Relaxed structures: R-3 CaSnO3(0001) on Fd-3m Si(110)

4 cells of CaSnO3(0001) on 5 of Si(110), with [1-210] along [001]; the film is strained by +0.7% and −1.3% in the plane and +0.3% along its normal. The learned potential PET-MAD placed the film on the substrate, for up to three pairs of terminations. DFT then relaxed up to 6 Å on each side of the interface, with the rest of the substrate held and the rest of the film rigid, and the same atoms of each slab alone.

The interface (32 Ca, 10 H, 96 O, 120 Si and 32 Sn atoms), relaxed in r2SCAN+rVV10:
290
Lattice="0 5.431 0 -19.2015 0 0 0 0 57.6" pbc="T T F"
H -19.193 2.223 6.719
H -15.353 2.223 6.719
H -11.513 2.223 6.719
H -7.673 2.223 6.719
H -3.832 2.223 6.719
H -17.27 4.58 6.719
H -13.43 4.58 6.719
H -9.589 4.58 6.719
H -5.749 4.58 6.719
H -1.909 4.58 6.719
Si -17.274 0.02 7.935
Si -13.434 0.02 7.935
Si -9.593 0.02 7.935
Si -5.753 0.02 7.935
Si -1.913 0.02 7.935
Si -19.193 1.355 7.936
Si -15.353 1.355 7.936
Si -11.513 1.355 7.936
Si -7.672 1.355 7.936
Si -3.832 1.355 7.936
Si -19.196 2.723 9.835
Si -15.355 2.723 9.835
Si -11.515 2.723 9.835
Si -7.675 2.723 9.835
Si -3.834 2.723 9.835
Si -17.275 4.077 9.834
Si -13.434 4.077 9.834
Si -9.594 4.077 9.834
Si -5.754 4.077 9.834
Si -1.913 4.077 9.834
Si -17.279 0.004 11.749
Si -13.439 0.004 11.749
Si -9.598 0.004 11.749
Si -5.758 0.004 11.749
Si -1.918 0.004 11.749
Si -19.198 1.359 11.748
Si -15.357 1.359 11.748
Si -11.517 1.359 11.748
Si -7.677 1.359 11.748
Si -3.836 1.359 11.748
Si -15.361 2.716 13.662
Si -11.521 2.716 13.662
Si -7.681 2.716 13.662
Si -3.84 2.716 13.662
Si 0 2.716 13.662
Si -17.281 4.073 13.662
Si -13.441 4.073 13.662
Si -9.601 4.073 13.662
Si -5.76 4.073 13.662
Si -1.92 4.073 13.662
Si -17.281 0 15.583
Si -13.441 0 15.583
Si -9.601 0 15.583
Si -5.76 0 15.583
Si -1.92 0 15.583
Si -15.361 1.358 15.583
Si -11.521 1.358 15.583
Si -7.681 1.358 15.583
Si -3.84 1.358 15.583
Si 0 1.358 15.583
Si -15.361 2.716 17.503
Si -11.521 2.716 17.503
Si -7.681 2.716 17.503
Si -3.84 2.716 17.503
Si 0 2.716 17.503
Si -17.281 4.073 17.503
Si -13.441 4.073 17.503
Si -9.601 4.073 17.503
Si -5.76 4.073 17.503
Si -1.92 4.073 17.503
Si -17.281 0 19.423
Si -13.441 0 19.423
Si -9.601 0 19.423
Si -5.76 0 19.423
Si -1.92 0 19.423
Si -15.361 1.358 19.423
Si -11.521 1.358 19.423
Si -7.681 1.358 19.423
Si -3.84 1.358 19.423
Si 0 1.358 19.423
Si -15.361 2.716 21.343
Si -11.521 2.716 21.343
Si -7.681 2.716 21.343
Si -3.84 2.716 21.343
Si 0 2.716 21.343
Si -17.281 4.073 21.343
Si -13.441 4.073 21.343
Si -9.601 4.073 21.343
Si -5.76 4.073 21.343
Si -1.92 4.073 21.343
Si -17.281 0 23.263
Si -13.441 0 23.263
Si -9.601 0 23.263
Si -5.76 0 23.263
Si -1.92 0 23.263
Si -15.361 1.358 23.263
Si -11.521 1.358 23.263
Si -7.681 1.358 23.263
Si -3.84 1.358 23.263
Si 0 1.358 23.263
Si -15.344 2.719 25.193
Si -11.507 2.705 25.204
Si -7.694 2.718 25.203
Si -3.849 2.689 25.203
Si -0.013 2.692 25.192
Si -1.93 4.041 25.176
Si -17.286 4.058 25.195
Si -13.418 4.077 25.186
Si -9.604 4.093 25.191
Si -5.769 4.073 25.195
Si -13.392 0.035 27.114
Si -9.594 0.043 27.129
Si -17.273 0.064 27.088
Si -5.798 0.053 27.107
Si -3.79 1.275 27.132
Si -0.063 1.294 27.115
Si -15.332 1.369 27.112
Si -11.5 1.448 27.2
Si -7.685 1.451 27.188
Si -1.919 5.266 27.167
Si -5.993 3.673 28.543
Si -17.188 3.749 28.584
Si -13.404 3.68 28.585
Si -9.632 3.673 28.596
Si -3.809 2.965 28.732
Si -0.138 2.978 28.718
Si -15.316 2.493 29.167
Si -7.809 2.443 29.365
Si -11.528 2.557 29.35
Si -1.978 4.273 29.36
Ca -10.891 0.549 31.752
Ca -1.251 0.556 31.841
Ca -6.021 3.258 31.895
Ca -15.665 3.218 32.07
O -17.533 2.186 32.465
O -13.752 2.265 32.483
O -7.857 2.25 32.483
O -4.17 2.274 32.451
O -10.885 2.593 32.508
O -1.312 2.633 32.481
O -12.634 4.917 32.502
O -3.047 4.936 32.506
O -18.629 4.992 32.495
O -9.053 5.03 32.483
O -15.697 5.354 32.485
O -6.102 5.354 32.465
Sn -14.051 0.549 33.513
Sn -4.465 0.559 33.51
Sn -18.883 3.267 33.524
Sn -9.268 3.292 33.523
Sn -17.263 0.555 33.719
Sn -7.659 0.575 33.705
Sn -12.44 3.262 33.743
Sn -2.85 3.278 33.733
O -15.594 1.274 34.764
O -5.989 1.257 34.771
O -12.708 1.511 34.831
O -3.112 1.523 34.807
O -18.688 1.624 34.815
O -9.058 1.651 34.81
O -10.791 3.937 34.823
O -1.195 3.939 34.819
O -17.482 4.219 34.787
O -13.906 4.331 34.789
O -7.899 4.259 34.792
O -4.306 4.338 34.789
Ca -10.849 0.583 35.762
Ca -1.268 0.578 35.775
Ca -15.665 3.289 35.799
Ca -6.079 3.293 35.778
Ca -14.036 0.567 36.638
Ca -4.444 0.567 36.64
Ca -18.844 3.279 36.645
Ca -9.246 3.282 36.649
O -11.016 2.192 37.591
O -1.415 2.192 37.591
O -16.983 2.355 37.587
O -7.382 2.355 37.587
O -14.146 2.643 37.585
O -4.546 2.643 37.585
O -15.817 4.908 37.591
O -6.216 4.908 37.591
O -12.183 5.07 37.587
O -2.582 5.07 37.587
O -18.947 5.358 37.585
O -9.346 5.358 37.585
Sn -17.258 0.576 38.562
Sn -7.657 0.576 38.562
Sn -12.457 3.292 38.562
Sn -2.857 3.292 38.562
Sn -10.842 0.58 38.944
Sn -1.241 0.58 38.944
Sn -15.642 3.295 38.944
Sn -6.041 3.295 38.944
O -18.754 1.229 39.922
O -9.153 1.229 39.922
O -15.917 1.517 39.92
O -6.316 1.517 39.92
O -12.283 1.678 39.915
O -2.683 1.678 39.915
O -13.953 3.944 39.922
O -4.353 3.944 39.922
O -11.116 4.233 39.92
O -1.516 4.233 39.92
O -17.084 4.393 39.915
O -7.483 4.393 39.915
Ca -14.056 0.585 40.865
Ca -4.456 0.585 40.865
Ca -18.857 3.3 40.865
Ca -9.256 3.3 40.865
Ca -17.244 0.571 41.742
Ca -7.643 0.571 41.742
Ca -12.443 3.287 41.742
Ca -2.842 3.287 41.742
O -14.216 2.192 42.691
O -4.616 2.192 42.691
O -10.582 2.355 42.687
O -0.982 2.355 42.687
O -17.347 2.643 42.685
O -7.746 2.643 42.685
O -19.017 4.908 42.691
O -9.416 4.908 42.691
O -15.383 5.07 42.687
O -5.782 5.07 42.687
O -12.546 5.358 42.685
O -2.946 5.358 42.685
Sn -10.857 0.576 43.663
Sn -1.256 0.576 43.663
Sn -15.658 3.292 43.663
Sn -6.057 3.292 43.663
Sn -14.042 0.58 44.044
Sn -4.441 0.58 44.044
Sn -18.842 3.295 44.044
Sn -9.242 3.295 44.044
O -12.353 1.229 45.023
O -2.752 1.229 45.023
O -19.117 1.517 45.02
O -9.516 1.517 45.02
O -15.484 1.678 45.015
O -5.883 1.678 45.015
O -17.154 3.944 45.023
O -7.553 3.944 45.023
O -14.316 4.233 45.02
O -4.716 4.233 45.02
O -10.683 4.393 45.015
O -1.083 4.393 45.015
Ca -17.257 0.585 45.965
Ca -7.656 0.585 45.965
Ca -12.456 3.3 45.965
Ca -2.856 3.3 45.965
Ca -10.834 0.575 46.837
Ca -1.233 0.575 46.837
Ca -15.634 3.29 46.837
Ca -6.034 3.29 46.837
O -17.418 2.231 47.791
O -7.817 2.231 47.791
O -13.789 2.346 47.791
O -4.188 2.346 47.791
O -10.906 2.638 47.796
O -1.306 2.638 47.796
O -12.618 4.947 47.791
O -3.017 4.947 47.791
O -18.589 5.061 47.791
O -8.989 5.061 47.791
O -15.707 5.354 47.796
O -6.106 5.354 47.796
Sn -14.044 0.591 48.867
Sn -4.443 0.591 48.867
Sn -18.844 3.307 48.867
Sn -9.243 3.307 48.867
Sn -17.23 0.594 49.08
Sn -7.629 0.594 49.08
Sn -12.43 3.309 49.08
Sn -2.829 3.309 49.08
O -15.596 1.266 50.11
O -5.995 1.266 50.11
O -18.652 1.64 50.104
O -12.665 1.568 50.108
O -9.052 1.64 50.104
O -3.064 1.568 50.108
O -10.796 3.981 50.11
O -1.195 3.981 50.11
O -17.465 4.284 50.108
O -7.864 4.284 50.108
O -13.852 4.356 50.104
O -4.251 4.356 50.104
Ca -10.834 0.613 50.786
Ca -1.233 0.613 50.786
Ca -15.634 3.328 50.786
Ca -6.034 3.328 50.786

The strained slab of R-3 CaSnO3(0001) alone (32 Ca, 96 O and 32 Sn atoms), relaxed in r2SCAN+rVV10:
160
Lattice="0 5.431 0 -19.2015 0 0 0 0 32" pbc="T T F"
Ca -10.878 0.518 6.564
Ca -1.277 0.518 6.564
Ca -15.679 3.233 6.564
Ca -6.078 3.233 6.564
O -17.478 2.203 7.186
O -7.877 2.203 7.186
O -13.839 2.27 7.182
O -4.238 2.27 7.183
O -10.918 2.593 7.183
O -1.317 2.593 7.183
O -12.677 4.918 7.185
O -3.076 4.919 7.185
O -18.639 4.986 7.182
O -9.038 4.986 7.182
O -15.719 5.308 7.183
O -6.118 5.308 7.183
Sn -14.086 0.539 8.22
Sn -4.486 0.539 8.22
Sn -18.887 3.255 8.22
Sn -9.286 3.255 8.22
Sn -17.273 0.542 8.425
Sn -7.672 0.541 8.425
Sn -12.472 3.257 8.425
Sn -2.872 3.257 8.424
O -15.612 1.217 9.495
O -6.012 1.217 9.495
O -12.722 1.503 9.502
O -3.121 1.503 9.502
O -18.704 1.612 9.501
O -9.103 1.612 9.501
O -10.812 3.933 9.495
O -1.211 3.933 9.495
O -17.522 4.218 9.503
O -7.921 4.218 9.502
O -13.903 4.327 9.501
O -4.302 4.327 9.501
Ca -10.883 0.558 10.473
Ca -1.283 0.558 10.473
Ca -15.684 3.274 10.473
Ca -6.083 3.274 10.473
Ca -14.06 0.547 11.343
Ca -4.459 0.547 11.343
Ca -18.86 3.262 11.343
Ca -9.26 3.262 11.343
O -11.033 2.172 12.286
O -1.432 2.172 12.286
O -17 2.335 12.283
O -7.399 2.335 12.283
O -14.163 2.623 12.28
O -4.562 2.623 12.28
O -15.833 4.888 12.286
O -6.232 4.888 12.286
O -12.199 5.05 12.283
O -2.599 5.05 12.283
O -18.964 5.338 12.28
O -9.363 5.338 12.28
Sn -17.274 0.556 13.258
Sn -7.674 0.556 13.258
Sn -12.474 3.272 13.258
Sn -2.873 3.272 13.258
Sn -10.858 0.56 13.639
Sn -1.258 0.56 13.639
Sn -15.659 3.275 13.639
Sn -6.058 3.275 13.639
O -18.77 1.209 14.618
O -9.17 1.209 14.618
O -15.934 1.497 14.615
O -6.333 1.497 14.615
O -12.3 1.658 14.61
O -2.699 1.658 14.61
O -13.97 3.925 14.618
O -4.369 3.925 14.618
O -11.133 4.213 14.615
O -1.532 4.213 14.615
O -17.101 4.373 14.61
O -7.5 4.373 14.61
Ca -14.073 0.565 15.56
Ca -4.472 0.565 15.56
Ca -18.873 3.28 15.56
Ca -9.273 3.28 15.56
Ca -17.26 0.551 16.438
Ca -7.66 0.551 16.438
Ca -12.46 3.267 16.438
Ca -2.859 3.267 16.438
O -14.233 2.172 17.386
O -4.632 2.172 17.386
O -10.599 2.335 17.383
O -0.999 2.335 17.383
O -17.363 2.623 17.38
O -7.763 2.623 17.38
O -19.034 4.888 17.386
O -9.433 4.888 17.386
O -15.4 5.05 17.383
O -5.799 5.05 17.383
O -12.563 5.338 17.38
O -2.962 5.338 17.38
Sn -10.874 0.556 18.358
Sn -1.273 0.556 18.358
Sn -15.674 3.272 18.358
Sn -6.074 3.272 18.358
Sn -14.059 0.56 18.739
Sn -4.458 0.56 18.739
Sn -18.859 3.275 18.739
Sn -9.258 3.275 18.739
O -12.37 1.209 19.718
O -2.769 1.209 19.718
O -19.134 1.497 19.716
O -9.533 1.497 19.716
O -15.5 1.658 19.71
O -5.9 1.658 19.71
O -17.17 3.925 19.718
O -7.57 3.925 19.718
O -14.333 4.213 19.716
O -4.733 4.213 19.716
O -10.7 4.373 19.71
O -1.099 4.373 19.71
Ca -17.273 0.565 20.66
Ca -7.673 0.565 20.66
Ca -12.473 3.28 20.66
Ca -2.872 3.28 20.66
Ca -10.851 0.555 21.532
Ca -1.25 0.555 21.532
Ca -15.651 3.27 21.532
Ca -6.05 3.27 21.532
O -17.435 2.211 22.486
O -7.834 2.211 22.486
O -13.806 2.326 22.486
O -4.205 2.326 22.486
O -10.923 2.619 22.491
O -1.322 2.619 22.491
O -12.635 4.927 22.486
O -3.034 4.927 22.486
O -18.606 5.042 22.486
O -9.005 5.042 22.486
O -15.723 5.334 22.491
O -6.123 5.334 22.491
Sn -14.061 0.572 23.563
Sn -4.46 0.572 23.563
Sn -18.861 3.287 23.563
Sn -9.26 3.287 23.563
Sn -17.247 0.574 23.775
Sn -7.646 0.574 23.775
Sn -12.446 3.289 23.775
Sn -2.846 3.289 23.775
O -15.613 1.246 24.805
O -6.012 1.246 24.805
O -12.681 1.548 24.803
O -3.081 1.548 24.803
O -18.669 1.62 24.8
O -9.069 1.62 24.8
O -10.812 3.961 24.805
O -1.212 3.961 24.805
O -17.482 4.264 24.803
O -13.869 4.336 24.8
O -7.881 4.264 24.803
O -4.268 4.336 24.8
Ca -10.851 0.593 25.482
Ca -1.25 0.593 25.482
Ca -15.651 3.308 25.482
Ca -6.051 3.308 25.482
